Relaxed structures from a DFT study of these cases:
- a 2-atom Al cluster on Ta(110)
- a single Al adatom on Ta(110)
- a 3-atom Al cluster on Ta(110)
- a 4-atom Al cluster on Ta(110)
- a 5-atom Al cluster on Ta(110)
- a 6-atom Al cluster on Ta(110)

They can include metastable forms and reference structures, such as a clean host or a free molecule. Learned potentials proposed many of the starting structures, and made any amorphous part.

A slab (Al3Ta96), relaxed in RPBE with the first 48 atoms held:
99
Lattice="11.5673 -8.1793 0 7.7115 10.9058 0 0 0 25.8483" pbc="T T F"
Ta 7.712 -5.453 2.027
Ta 10.603 -5.452 2.027
Ta 3.856 -2.727 2.027
Ta 6.748 -2.727 2.027
Ta 9.64 -2.727 2.027
Ta 12.531 -2.727 2.027
Ta 0 0 2.027
Ta 2.892 0 2.027
Ta 5.784 0 2.027
Ta 8.676 0 2.027
Ta 11.567 0 2.027
Ta 14.459 0 2.027
Ta 1.928 2.727 2.027
Ta 4.82 2.727 2.027
Ta 7.712 2.727 2.027
Ta 10.603 2.727 2.027
Ta 13.495 2.727 2.027
Ta 16.387 2.727 2.027
Ta 3.856 5.452 2.027
Ta 6.748 5.452 2.027
Ta 9.64 5.452 2.027
Ta 12.531 5.452 2.027
Ta 5.784 8.179 2.027
Ta 8.676 8.179 2.027
Ta 9.64 -6.816 4.388
Ta 5.784 -4.09 4.388
Ta 8.676 -4.09 4.388
Ta 11.567 -4.09 4.388
Ta 1.928 -1.363 4.388
Ta 4.82 -1.363 4.388
Ta 7.712 -1.363 4.388
Ta 10.603 -1.363 4.388
Ta 13.495 -1.363 4.388
Ta 0.964 1.363 4.388
Ta 3.856 1.363 4.388
Ta 6.748 1.363 4.388
Ta 9.64 1.363 4.388
Ta 12.531 1.363 4.388
Ta 15.423 1.363 4.388
Ta 2.892 4.09 4.388
Ta 5.784 4.09 4.388
Ta 8.676 4.09 4.388
Ta 11.567 4.09 4.388
Ta 14.459 4.09 4.388
Ta 4.82 6.816 4.388
Ta 7.712 6.816 4.388
Ta 10.603 6.816 4.388
Ta 6.748 9.542 4.388
Ta 10.594 -5.452 6.744
Ta 7.704 -5.448 6.748
Ta 13.484 -5.446 6.741
Ta 9.636 -2.731 6.74
Ta 12.532 -2.73 6.732
Ta 15.421 -2.725 6.717
Ta 2.909 0.03 6.724
Ta 5.807 0.008 6.724
Ta 8.682 0.003 6.725
Ta 11.569 -0.001 6.723
Ta 14.463 0 6.732
Ta 17.341 0.008 6.741
Ta 4.822 2.737 6.729
Ta 7.714 2.725 6.716
Ta 10.603 2.72 6.725
Ta 13.498 2.731 6.74
Ta 16.383 2.735 6.744
Ta 6.738 5.448 6.73
Ta 9.64 5.429 6.724
Ta 8.653 8.154 6.724
Ta 11.547 -8.164 6.757
Ta 3.86 -2.729 6.776
Ta 6.755 -2.724 6.758
Ta 12.531 5.445 6.758
Ta 1.829 -1.292 8.849
Ta 9.619 -6.802 9.016
Ta 12.531 -6.777 9.049
Ta 5.744 -4.061 9.041
Ta 8.682 -4.101 9.007
Ta 11.55 -4.077 8.992
Ta 7.804 -1.354 9.016
Ta 10.623 -1.354 8.989
Ta 13.504 -1.369 8.99
Ta 12.529 1.342 8.989
Ta 3.842 1.42 9.039
Ta 6.762 1.374 8.998
Ta 9.631 1.37 8.985
Ta 15.405 1.375 8.992
Ta 18.279 1.351 9.049
Ta 11.589 4 9.016
Ta 2.909 4.11 8.999
Ta 5.767 4.101 8.995
Ta 8.67 4.072 8.998
Ta 14.473 4.088 9.007
Ta 4.806 6.793 8.999
Ta 7.654 6.81 9.039
Ta 4.946 -1.255 9.052
Ta 10.544 6.662 9.052
Al 3.997 -2.826 11.111
Al 3.051 -0.354 11.071
Al 9.063 8.146 11.071

A slab (Al3Ta96), relaxed in PBEsol with the first 48 atoms held:
99
Lattice="11.3674 -8.038 0 7.5783 10.7173 0 0 0 25.4016" pbc="T T F"
Ta 7.579 -5.358 1.992
Ta 10.42 -5.358 1.992
Ta 3.789 -2.68 1.992
Ta 6.631 -2.68 1.992
Ta 9.473 -2.68 1.992
Ta 12.314 -2.68 1.992
Ta 0 0 1.992
Ta 2.842 0 1.992
Ta 5.684 0 1.992
Ta 8.526 0 1.992
Ta 11.367 0 1.992
Ta 14.209 0 1.992
Ta 1.895 2.68 1.992
Ta 4.737 2.68 1.992
Ta 7.579 2.68 1.992
Ta 10.42 2.68 1.992
Ta 13.262 2.68 1.992
Ta 16.104 2.68 1.992
Ta 3.789 5.358 1.992
Ta 6.631 5.358 1.992
Ta 9.473 5.358 1.992
Ta 12.314 5.358 1.992
Ta 5.684 8.038 1.992
Ta 8.526 8.038 1.992
Ta 9.473 -6.698 4.312
Ta 5.684 -4.019 4.312
Ta 8.526 -4.019 4.312
Ta 11.367 -4.019 4.312
Ta 1.895 -1.34 4.312
Ta 4.737 -1.34 4.312
Ta 7.579 -1.34 4.312
Ta 10.42 -1.34 4.312
Ta 13.262 -1.34 4.312
Ta 0.947 1.34 4.312
Ta 3.789 1.34 4.312
Ta 6.631 1.34 4.312
Ta 9.473 1.34 4.312
Ta 12.314 1.34 4.312
Ta 15.156 1.34 4.312
Ta 2.842 4.019 4.312
Ta 5.684 4.019 4.312
Ta 8.526 4.019 4.312
Ta 11.367 4.019 4.312
Ta 14.209 4.019 4.312
Ta 4.737 6.698 4.312
Ta 7.579 6.698 4.312
Ta 10.42 6.698 4.312
Ta 6.631 9.378 4.312
Ta 11.346 -8.023 6.638
Ta 7.57 -5.353 6.629
Ta 10.411 -5.358 6.626
Ta 13.251 -5.354 6.622
Ta 6.636 -2.678 6.636
Ta 9.469 -2.685 6.621
Ta 12.315 -2.684 6.615
Ta 15.154 -2.677 6.599
Ta 2.858 0.027 6.604
Ta 5.704 0.005 6.605
Ta 8.531 0.002 6.607
Ta 11.369 -0.001 6.608
Ta 14.214 0.001 6.615
Ta 17.044 0.009 6.622
Ta 4.738 2.688 6.608
Ta 7.581 2.678 6.597
Ta 10.421 2.674 6.607
Ta 13.266 2.685 6.621
Ta 16.101 2.688 6.626
Ta 9.475 5.338 6.605
Ta 6.623 5.355 6.608
Ta 12.315 5.354 6.637
Ta 8.506 8.014 6.604
Ta 3.793 -2.682 6.655
Ta 1.799 -1.272 8.706
Ta 11.352 -4.009 8.842
Ta 10.434 -1.333 8.84
Ta 13.268 -1.344 8.838
Ta 6.644 1.35 8.84
Ta 9.465 1.345 8.833
Ta 12.314 1.324 8.84
Ta 15.142 1.351 8.842
Ta 2.859 4.037 8.845
Ta 5.668 4.03 8.842
Ta 8.521 4.003 8.84
Ta 4.725 6.676 8.845
Ta 9.456 -6.687 8.863
Ta 12.315 -6.663 8.896
Ta 5.647 -3.993 8.887
Ta 8.53 -4.03 8.855
Ta 7.66 -1.333 8.861
Ta 4.851 -1.24 8.9
Ta 17.965 1.328 8.896
Ta 3.777 1.391 8.882
Ta 11.389 3.94 8.861
Ta 14.221 4.019 8.855
Ta 10.364 6.557 8.9
Ta 7.526 6.693 8.882
Al 3.006 -0.35 10.897
Al 8.911 8.001 10.897
Al 3.958 -2.798 10.95

A slab (Al4Ta96), relaxed in r2SCAN+rVV10 with the first 48 atoms held:
100
Lattice="11.4114 -8.0691 0 7.6076 10.7588 0 0 0 25.5" pbc="T T F"
Ta 7.608 -5.379 2
Ta 10.46 -5.379 2
Ta 3.804 -2.69 2
Ta 6.657 -2.69 2
Ta 9.51 -2.69 2
Ta 12.362 -2.69 2
Ta 0 0 2
Ta 2.853 0 2
Ta 5.706 0 2
Ta 8.559 0 2
Ta 11.411 0 2
Ta 14.264 0 2
Ta 1.902 2.69 2
Ta 4.755 2.69 2
Ta 7.608 2.69 2
Ta 10.46 2.69 2
Ta 13.313 2.69 2
Ta 16.166 2.69 2
Ta 3.804 5.379 2
Ta 6.657 5.379 2
Ta 9.51 5.379 2
Ta 12.362 5.379 2
Ta 5.706 8.069 2
Ta 8.559 8.069 2
Ta 9.51 -6.724 4.329
Ta 5.706 -4.035 4.329
Ta 8.559 -4.035 4.329
Ta 11.411 -4.035 4.329
Ta 1.902 -1.345 4.329
Ta 4.755 -1.345 4.329
Ta 7.608 -1.345 4.329
Ta 10.46 -1.345 4.329
Ta 13.313 -1.345 4.329
Ta 0.951 1.345 4.329
Ta 3.804 1.345 4.329
Ta 6.657 1.345 4.329
Ta 9.51 1.345 4.329
Ta 12.362 1.345 4.329
Ta 15.215 1.345 4.329
Ta 2.853 4.035 4.329
Ta 5.706 4.035 4.329
Ta 8.559 4.035 4.329
Ta 11.411 4.035 4.329
Ta 14.264 4.035 4.329
Ta 4.755 6.724 4.329
Ta 7.608 6.724 4.329
Ta 10.46 6.724 4.329
Ta 6.657 9.414 4.329
Ta 15.208 -2.668 6.635
Ta 2.826 -0.038 6.62
Ta 14.256 0.002 6.63
Ta 17.102 0.011 6.613
Ta 4.782 2.728 6.62
Ta 7.631 2.69 6.636
Ta 10.465 2.683 6.63
Ta 13.314 2.69 6.628
Ta 16.162 2.697 6.63
Ta 18.996 2.689 6.636
Ta 6.672 5.401 6.609
Ta 9.525 5.369 6.614
Ta 12.371 5.378 6.63
Ta 8.543 8.047 6.609
Ta 11.419 8.047 6.636
Ta 7.621 -5.362 6.665
Ta 10.463 -5.369 6.673
Ta 13.31 -5.377 6.688
Ta 6.667 -2.684 6.673
Ta 9.51 -2.69 6.667
Ta 12.353 -2.696 6.673
Ta 5.71 -0.003 6.688
Ta 8.556 -0.011 6.673
Ta 11.399 -0.018 6.665
Ta 3.804 1.345 8.72
Ta 8.593 -3.987 8.922
Ta 10.427 -1.393 8.922
Ta 13.277 -1.301 8.883
Ta 16.157 -1.293 8.884
Ta 9.563 1.325 8.883
Ta 18.017 1.336 8.884
Ta 12.375 1.362 8.878
Ta 15.202 1.354 8.875
Ta 8.611 4.043 8.884
Ta 11.425 4.025 8.875
Ta 14.253 4.018 8.878
Ta 17.064 4.054 8.883
Ta 5.795 4.161 8.872
Ta 7.608 6.724 8.875
Ta 10.47 6.673 8.884
Ta 13.35 6.68 8.883
Ta 9.42 9.287 8.872
Ta 11.516 -4.108 8.971
Ta 4.636 -1.459 8.981
Ta 7.504 -1.271 8.971
Ta 0.883 1.194 8.981
Ta 6.725 1.496 8.981
Ta 2.973 4.149 8.981
Al 2.864 0.016 10.906
Al 5.561 0.102 10.948
Al 2.046 2.588 10.948
Al 4.744 2.674 10.906

A slab (Al4Ta96), relaxed in r2SCAN+rVV10 with the first 48 atoms held:
100
Lattice="11.4114 -8.0691 0 7.6076 10.7588 0 0 0 25.5" pbc="T T F"
Ta 7.608 -5.379 2
Ta 10.46 -5.379 2
Ta 3.804 -2.69 2
Ta 6.657 -2.69 2
Ta 9.51 -2.69 2
Ta 12.362 -2.69 2
Ta 0 0 2
Ta 2.853 0 2
Ta 5.706 0 2
Ta 8.559 0 2
Ta 11.411 0 2
Ta 14.264 0 2
Ta 1.902 2.69 2
Ta 4.755 2.69 2
Ta 7.608 2.69 2
Ta 10.46 2.69 2
Ta 13.313 2.69 2
Ta 16.166 2.69 2
Ta 3.804 5.379 2
Ta 6.657 5.379 2
Ta 9.51 5.379 2
Ta 12.362 5.379 2
Ta 5.706 8.069 2
Ta 8.559 8.069 2
Ta 9.51 -6.724 4.329
Ta 5.706 -4.035 4.329
Ta 8.559 -4.035 4.329
Ta 11.411 -4.035 4.329
Ta 1.902 -1.345 4.329
Ta 4.755 -1.345 4.329
Ta 7.608 -1.345 4.329
Ta 10.46 -1.345 4.329
Ta 13.313 -1.345 4.329
Ta 0.951 1.345 4.329
Ta 3.804 1.345 4.329
Ta 6.657 1.345 4.329
Ta 9.51 1.345 4.329
Ta 12.362 1.345 4.329
Ta 15.215 1.345 4.329
Ta 2.853 4.035 4.329
Ta 5.706 4.035 4.329
Ta 8.559 4.035 4.329
Ta 11.411 4.035 4.329
Ta 14.264 4.035 4.329
Ta 4.755 6.724 4.329
Ta 7.608 6.724 4.329
Ta 10.46 6.724 4.329
Ta 6.657 9.414 4.329
Ta 7.594 -5.37 6.615
Ta 10.447 -5.399 6.612
Ta 3.804 -2.69 6.63
Ta 6.652 -2.683 6.633
Ta 9.486 -2.691 6.637
Ta 12.335 -2.728 6.621
Ta 0.014 -0.01 6.614
Ta 2.861 -0.001 6.633
Ta 14.291 0.039 6.62
Ta 1.909 2.667 6.637
Ta 13.307 2.713 6.637
Ta 16.18 2.71 6.612
Ta 12.355 5.381 6.633
Ta 5.73 8.07 6.637
Ta 8.562 8.062 6.633
Ta 5.718 0.018 6.668
Ta 8.56 0.01 6.674
Ta 11.407 0.003 6.691
Ta 4.764 2.695 6.674
Ta 7.607 2.69 6.668
Ta 10.451 2.685 6.675
Ta 3.808 5.377 6.691
Ta 6.655 5.37 6.674
Ta 9.497 5.362 6.668
Ta 13.311 -1.343 8.715
Ta 9.509 -6.724 8.877
Ta 11.326 -4.154 8.879
Ta 5.692 -4.024 8.878
Ta 8.508 -4.047 8.887
Ta 1.915 -1.354 8.878
Ta 4.741 -1.362 8.882
Ta 7.552 -1.325 8.885
Ta 0.956 1.292 8.886
Ta 3.841 1.302 8.887
Ta 6.692 1.393 8.924
Ta 15.3 1.466 8.88
Ta 8.524 3.985 8.923
Ta 11.375 4.08 8.886
Ta 14.26 4.087 8.887
Ta 7.66 6.704 8.887
Ta 10.472 6.744 8.882
Ta 6.708 9.427 8.887
Ta 14.14 -4.151 8.984
Ta 10.39 -1.498 8.985
Ta 16.236 -1.189 8.984
Ta 9.615 1.27 8.97
Ta 12.484 1.463 8.985
Ta 5.598 4.111 8.972
Al 12.382 -2.66 10.914
Al 15.079 -2.592 10.947
Al 14.243 -0.029 10.913
Al 11.55 -0.097 10.951

A slab (Al4Ta96), relaxed in RPBE with the first 48 atoms held:
100
Lattice="11.5673 -8.1793 0 7.7115 10.9058 0 0 0 25.8483" pbc="T T F"
Ta 7.712 -5.453 2.027
Ta 10.603 -5.452 2.027
Ta 3.856 -2.727 2.027
Ta 6.748 -2.727 2.027
Ta 9.64 -2.727 2.027
Ta 12.531 -2.727 2.027
Ta 0 0 2.027
Ta 2.892 0 2.027
Ta 5.784 0 2.027
Ta 8.676 0 2.027
Ta 11.567 0 2.027
Ta 14.459 0 2.027
Ta 1.928 2.727 2.027
Ta 4.82 2.727 2.027
Ta 7.712 2.727 2.027
Ta 10.603 2.727 2.027
Ta 13.495 2.727 2.027
Ta 16.387 2.727 2.027
Ta 3.856 5.452 2.027
Ta 6.748 5.452 2.027
Ta 9.64 5.452 2.027
Ta 12.531 5.452 2.027
Ta 5.784 8.179 2.027
Ta 8.676 8.179 2.027
Ta 9.64 -6.816 4.388
Ta 5.784 -4.09 4.388
Ta 8.676 -4.09 4.388
Ta 11.567 -4.09 4.388
Ta 1.928 -1.363 4.388
Ta 4.82 -1.363 4.388
Ta 7.712 -1.363 4.388
Ta 10.603 -1.363 4.388
Ta 13.495 -1.363 4.388
Ta 0.964 1.363 4.388
Ta 3.856 1.363 4.388
Ta 6.748 1.363 4.388
Ta 9.64 1.363 4.388
Ta 12.531 1.363 4.388
Ta 15.423 1.363 4.388
Ta 2.892 4.09 4.388
Ta 5.784 4.09 4.388
Ta 8.676 4.09 4.388
Ta 11.567 4.09 4.388
Ta 14.459 4.09 4.388
Ta 4.82 6.816 4.388
Ta 7.712 6.816 4.388
Ta 10.603 6.816 4.388
Ta 6.748 9.542 4.388
Ta 10.589 -5.473 6.701
Ta 7.698 -5.443 6.707
Ta 12.504 -2.765 6.709
Ta 3.856 -2.726 6.723
Ta 6.744 -2.719 6.725
Ta 9.618 -2.729 6.727
Ta 0.014 -0.01 6.707
Ta 2.9 -0.001 6.725
Ta 14.486 0.038 6.709
Ta 1.933 2.705 6.727
Ta 13.49 2.748 6.727
Ta 16.401 2.747 6.701
Ta 12.523 5.454 6.725
Ta 5.805 8.182 6.727
Ta 8.679 8.172 6.725
Ta 5.798 0.02 6.759
Ta 8.681 0.009 6.767
Ta 11.566 0.001 6.783
Ta 4.827 2.735 6.767
Ta 7.712 2.727 6.758
Ta 10.597 2.718 6.767
Ta 6.742 5.444 6.768
Ta 9.626 5.433 6.759
Ta 3.857 5.452 6.783
Ta 13.495 -1.362 8.838
Ta 9.639 -6.816 8.983
Ta 11.486 -4.204 8.992
Ta 5.767 -4.078 8.986
Ta 8.628 -4.1 8.994
Ta 1.944 -1.375 8.986
Ta 4.809 -1.378 8.992
Ta 7.665 -1.345 8.994
Ta 0.97 1.315 8.994
Ta 3.889 1.326 8.994
Ta 6.785 1.416 9.028
Ta 15.503 1.477 8.992
Ta 8.638 4.036 9.028
Ta 11.534 4.128 8.994
Ta 14.453 4.138 8.994
Ta 7.758 6.797 8.995
Ta 10.614 6.831 8.992
Ta 6.796 9.553 8.993
Ta 14.335 -4.197 9.101
Ta 10.544 -1.516 9.102
Ta 16.446 -1.211 9.102
Ta 9.753 1.283 9.086
Ta 12.655 1.47 9.102
Ta 5.67 4.17 9.086
Al 12.545 -2.707 11.063
Al 15.268 -2.618 11.113
Al 11.72 -0.109 11.112
Al 14.445 -0.02 11.064

A slab (Al4Ta96), relaxed in PBEsol with the first 48 atoms held:
100
Lattice="11.3674 -8.038 0 7.5783 10.7173 0 0 0 25.4016" pbc="T T F"
Ta 7.579 -5.358 1.992
Ta 10.42 -5.358 1.992
Ta 3.789 -2.68 1.992
Ta 6.631 -2.68 1.992
Ta 9.473 -2.68 1.992
Ta 12.314 -2.68 1.992
Ta 0 0 1.992
Ta 2.842 0 1.992
Ta 5.684 0 1.992
Ta 8.526 0 1.992
Ta 11.367 0 1.992
Ta 14.209 0 1.992
Ta 1.895 2.68 1.992
Ta 4.737 2.68 1.992
Ta 7.579 2.68 1.992
Ta 10.42 2.68 1.992
Ta 13.262 2.68 1.992
Ta 16.104 2.68 1.992
Ta 3.789 5.358 1.992
Ta 6.631 5.358 1.992
Ta 9.473 5.358 1.992
Ta 12.314 5.358 1.992
Ta 5.684 8.038 1.992
Ta 8.526 8.038 1.992
Ta 9.473 -6.698 4.312
Ta 5.684 -4.019 4.312
Ta 8.526 -4.019 4.312
Ta 11.367 -4.019 4.312
Ta 1.895 -1.34 4.312
Ta 4.737 -1.34 4.312
Ta 7.579 -1.34 4.312
Ta 10.42 -1.34 4.312
Ta 13.262 -1.34 4.312
Ta 0.947 1.34 4.312
Ta 3.789 1.34 4.312
Ta 6.631 1.34 4.312
Ta 9.473 1.34 4.312
Ta 12.314 1.34 4.312
Ta 15.156 1.34 4.312
Ta 2.842 4.019 4.312
Ta 5.684 4.019 4.312
Ta 8.526 4.019 4.312
Ta 11.367 4.019 4.312
Ta 14.209 4.019 4.312
Ta 4.737 6.698 4.312
Ta 7.579 6.698 4.312
Ta 10.42 6.698 4.312
Ta 6.631 9.378 4.312
Ta 7.567 -5.351 6.589
Ta 10.409 -5.375 6.585
Ta 3.789 -2.679 6.604
Ta 6.628 -2.673 6.607
Ta 9.453 -2.679 6.608
Ta 12.291 -2.713 6.594
Ta 0.012 -0.008 6.589
Ta 2.849 -0.001 6.607
Ta 5.696 0.017 6.638
Ta 8.528 0.012 6.647
Ta 14.233 0.034 6.595
Ta 1.902 2.66 6.608
Ta 4.747 2.686 6.647
Ta 7.578 2.68 6.646
Ta 10.41 2.674 6.647
Ta 13.254 2.698 6.608
Ta 16.116 2.696 6.585
Ta 6.629 5.347 6.647
Ta 9.461 5.342 6.638
Ta 12.307 5.36 6.607
Ta 5.704 8.037 6.608
Ta 8.529 8.031 6.607
Ta 11.36 0.005 6.659
Ta 3.796 5.354 6.66
Ta 13.261 -1.339 8.687
Ta 9.473 -6.698 8.834
Ta 11.294 -4.122 8.838
Ta 5.67 -4.009 8.836
Ta 8.483 -4.034 8.84
Ta 4.728 -1.352 8.842
Ta 1.909 -1.349 8.836
Ta 7.533 -1.322 8.845
Ta 0.948 1.294 8.84
Ta 3.821 1.303 8.845
Ta 15.229 1.443 8.838
Ta 11.336 4.057 8.845
Ta 14.209 4.064 8.84
Ta 7.624 6.681 8.845
Ta 10.429 6.711 8.843
Ta 6.674 9.392 8.84
Ta 14.097 -4.123 8.933
Ta 10.36 -1.48 8.933
Ta 16.164 -1.199 8.934
Ta 9.568 1.272 8.93
Ta 6.658 1.378 8.881
Ta 12.427 1.443 8.934
Ta 8.499 3.981 8.881
Ta 5.588 4.087 8.932
Al 12.342 -2.642 10.888
Al 15.047 -2.603 10.925
Al 11.474 -0.076 10.927
Al 14.183 -0.037 10.887

A slab (Al5Ta96), relaxed in r2SCAN+rVV10 with the first 48 atoms held:
101
Lattice="11.4114 -8.0691 0 7.6076 10.7588 0 0 0 25.5" pbc="T T F"
Ta 7.608 -5.379 2
Ta 10.46 -5.379 2
Ta 3.804 -2.69 2
Ta 6.657 -2.69 2
Ta 9.51 -2.69 2
Ta 12.362 -2.69 2
Ta 0 0 2
Ta 2.853 0 2
Ta 5.706 0 2
Ta 8.559 0 2
Ta 11.411 0 2
Ta 14.264 0 2
Ta 1.902 2.69 2
Ta 4.755 2.69 2
Ta 7.608 2.69 2
Ta 10.46 2.69 2
Ta 13.313 2.69 2
Ta 16.166 2.69 2
Ta 3.804 5.379 2
Ta 6.657 5.379 2
Ta 9.51 5.379 2
Ta 12.362 5.379 2
Ta 5.706 8.069 2
Ta 8.559 8.069 2
Ta 9.51 -6.724 4.329
Ta 5.706 -4.035 4.329
Ta 8.559 -4.035 4.329
Ta 11.411 -4.035 4.329
Ta 1.902 -1.345 4.329
Ta 4.755 -1.345 4.329
Ta 7.608 -1.345 4.329
Ta 10.46 -1.345 4.329
Ta 13.313 -1.345 4.329
Ta 0.951 1.345 4.329
Ta 3.804 1.345 4.329
Ta 6.657 1.345 4.329
Ta 9.51 1.345 4.329
Ta 12.362 1.345 4.329
Ta 15.215 1.345 4.329
Ta 2.853 4.035 4.329
Ta 5.706 4.035 4.329
Ta 8.559 4.035 4.329
Ta 11.411 4.035 4.329
Ta 14.264 4.035 4.329
Ta 4.755 6.724 4.329
Ta 7.608 6.724 4.329
Ta 10.46 6.724 4.329
Ta 6.657 9.414 4.329
Ta 13.328 -5.35 6.642
Ta 2.838 -0.037 6.624
Ta 14.26 -0.001 6.627
Ta 17.105 0.008 6.632
Ta 4.782 2.72 6.635
Ta 7.624 2.694 6.637
Ta 10.466 2.683 6.632
Ta 13.316 2.688 6.638
Ta 16.157 2.702 6.648
Ta 18.994 2.671 6.625
Ta 6.668 5.4 6.619
Ta 9.519 5.366 6.625
Ta 12.37 5.371 6.634
Ta 8.553 8.045 6.621
Ta 11.417 8.036 6.644
Ta 7.608 -5.367 6.659
Ta 10.446 -5.36 6.665
Ta 6.662 -2.69 6.675
Ta 9.502 -2.682 6.667
Ta 12.35 -2.683 6.664
Ta 15.207 -2.678 6.657
Ta 5.715 0 6.679
Ta 8.562 -0.004 6.672
Ta 11.405 -0.012 6.662
Ta 12.311 -6.708 8.783
Ta 3.793 1.31 8.761
Ta 8.561 -4.015 8.914
Ta 10.435 -1.381 8.92
Ta 13.296 -1.319 8.879
Ta 16.151 -1.305 8.893
Ta 9.576 1.329 8.896
Ta 15.193 1.327 8.892
Ta 12.382 1.358 8.888
Ta 18.015 1.357 8.939
Ta 8.584 4.048 8.887
Ta 11.419 4.001 8.878
Ta 14.259 4.032 8.888
Ta 17.104 4.04 8.912
Ta 5.764 4.171 8.9
Ta 10.5 6.628 8.897
Ta 13.341 6.674 8.897
Ta 7.614 6.753 8.892
Ta 9.444 9.276 8.92
Ta 11.452 -4.026 8.95
Ta 4.69 -1.464 8.957
Ta 7.544 -1.271 8.962
Ta 6.719 1.503 8.975
Ta 2.913 4.07 9.018
Al 4.748 2.608 10.919
Al 3.062 -0.17 11.027
Al 0.46 -0.086 10.989
Al 5.706 0.05 10.954
Al 2.037 2.365 10.99

A slab (Al5Ta96), relaxed in r2SCAN+rVV10 with the first 48 atoms held:
101
Lattice="11.4114 -8.0691 0 7.6076 10.7588 0 0 0 25.5" pbc="T T F"
Ta 7.608 -5.379 2
Ta 10.46 -5.379 2
Ta 3.804 -2.69 2
Ta 6.657 -2.69 2
Ta 9.51 -2.69 2
Ta 12.362 -2.69 2
Ta 0 0 2
Ta 2.853 0 2
Ta 5.706 0 2
Ta 8.559 0 2
Ta 11.411 0 2
Ta 14.264 0 2
Ta 1.902 2.69 2
Ta 4.755 2.69 2
Ta 7.608 2.69 2
Ta 10.46 2.69 2
Ta 13.313 2.69 2
Ta 16.166 2.69 2
Ta 3.804 5.379 2
Ta 6.657 5.379 2
Ta 9.51 5.379 2
Ta 12.362 5.379 2
Ta 5.706 8.069 2
Ta 8.559 8.069 2
Ta 9.51 -6.724 4.329
Ta 5.706 -4.035 4.329
Ta 8.559 -4.035 4.329
Ta 11.411 -4.035 4.329
Ta 1.902 -1.345 4.329
Ta 4.755 -1.345 4.329
Ta 7.608 -1.345 4.329
Ta 10.46 -1.345 4.329
Ta 13.313 -1.345 4.329
Ta 0.951 1.345 4.329
Ta 3.804 1.345 4.329
Ta 6.657 1.345 4.329
Ta 9.51 1.345 4.329
Ta 12.362 1.345 4.329
Ta 15.215 1.345 4.329
Ta 2.853 4.035 4.329
Ta 5.706 4.035 4.329
Ta 8.559 4.035 4.329
Ta 11.411 4.035 4.329
Ta 14.264 4.035 4.329
Ta 4.755 6.724 4.329
Ta 7.608 6.724 4.329
Ta 10.46 6.724 4.329
Ta 6.657 9.414 4.329
Ta 15.21 -2.677 6.634
Ta 2.842 -0.015 6.643
Ta 14.256 0.001 6.632
Ta 17.1 0.012 6.622
Ta 4.766 2.705 6.644
Ta 7.622 2.689 6.634
Ta 10.464 2.683 6.632
Ta 13.313 2.69 6.636
Ta 16.163 2.697 6.632
Ta 19.005 2.69 6.634
Ta 6.679 5.411 6.584
Ta 9.527 5.367 6.622
Ta 12.37 5.379 6.632
Ta 8.536 8.038 6.584
Ta 11.417 8.056 6.634
Ta 7.617 -5.366 6.657
Ta 10.465 -5.367 6.677
Ta 13.31 -5.377 6.69
Ta 6.667 -2.681 6.677
Ta 9.509 -2.69 6.658
Ta 12.352 -2.698 6.677
Ta 5.709 -0.002 6.69
Ta 8.554 -0.012 6.677
Ta 11.402 -0.013 6.656
Ta 5.811 4.183 8.82
Ta 9.405 9.266 8.82
Ta 8.585 -3.997 8.897
Ta 10.434 -1.382 8.897
Ta 13.289 -1.304 8.887
Ta 16.151 -1.299 8.892
Ta 3.804 1.345 8.898
Ta 9.555 1.335 8.887
Ta 12.365 1.349 8.879
Ta 18.02 1.344 8.892
Ta 15.207 1.351 8.871
Ta 8.607 4.035 8.892
Ta 11.42 4.028 8.871
Ta 14.262 4.031 8.879
Ta 17.071 4.044 8.887
Ta 7.607 6.725 8.875
Ta 10.476 6.679 8.892
Ta 13.338 6.685 8.887
Ta 11.495 -4.093 8.973
Ta 4.666 -1.444 8.96
Ta 7.524 -1.285 8.974
Ta 0.887 1.228 8.96
Ta 6.721 1.462 8.96
Ta 2.942 4.133 8.96
Al 2.728 -0.176 10.937
Al 4.879 2.866 10.936
Al 5.453 0.178 11.029
Al 2.154 2.511 11.029
Al 3.804 1.345 12.723
